Relaxed point defects in Ta3Si (Pm-3n)

Each is one defect in a periodic cell, named by the atoms that it adds and removes. Nearby atoms may have rearranged, and its site needn't be the most stable one. Unless it was free, the lattice is the bulk crystal's, which may come from another functional.

One Ta vacancy (Si16Ta47), relaxed in r2SCAN:
63
Lattice="10.1951 0 0 0 10.1951 0 0 0 10.1951" pbc="T T T"
Si 5.076 0 0.02
Ta 7.64 1.264 0.031
Ta 2.562 3.819 0.001
Ta 7.657 3.814 0.01
Si 5.111 5.098 0.007
Si 10.191 5.098 0.007
Ta 2.562 6.376 0.001
Ta 7.657 6.381 0.01
Ta 7.64 8.931 0.031
Ta 5.104 2.518 1.285
Ta 0.017 2.576 1.272
Ta 0.017 7.619 1.272
Ta 5.104 7.677 1.285
Ta 3.594 0 2.549
Ta 6.372 0 2.549
Ta 9.15 0 2.549
Si 7.668 2.529 2.549
Si 2.596 2.631 2.549
Ta 1.29 5.098 2.549
Ta 3.84 5.098 2.549
Ta 6.385 5.098 2.549
Ta 8.931 5.098 2.549
Si 2.596 7.564 2.549
Si 7.668 7.666 2.549
Ta 5.104 2.518 3.813
Ta 0.017 2.576 3.826
Ta 0.017 7.619 3.826
Ta 5.104 7.677 3.813
Si 5.076 0 5.078
Ta 2.532 1.277 5.124
Ta 7.64 1.264 5.067
Ta 2.562 3.819 5.097
Ta 7.657 3.814 5.088
Si 5.111 5.098 5.09
Si 10.191 5.098 5.09
Ta 2.562 6.376 5.097
Ta 7.657 6.381 5.088
Ta 2.532 8.918 5.124
Ta 7.64 8.931 5.067
Si 10.148 0 5.18
Ta 5.087 2.539 6.363
Ta 10.182 2.548 6.368
Ta 10.182 7.647 6.368
Ta 5.087 7.656 6.363
Ta 1.259 0 7.646
Ta 3.813 0 7.646
Ta 6.358 0 7.646
Ta 8.904 0 7.646
Si 2.553 2.541 7.646
Si 7.632 2.541 7.646
Ta 1.274 5.098 7.646
Ta 3.83 5.098 7.646
Ta 6.372 5.098 7.646
Ta 8.914 5.098 7.646
Si 2.553 7.654 7.646
Si 7.632 7.654 7.646
Ta 5.087 2.539 8.929
Ta 10.182 2.548 8.925
Ta 10.182 7.647 8.925
Ta 5.087 7.656 8.929
Si 10.148 0 10.112
Ta 2.532 1.277 10.168
Ta 2.532 8.918 10.168
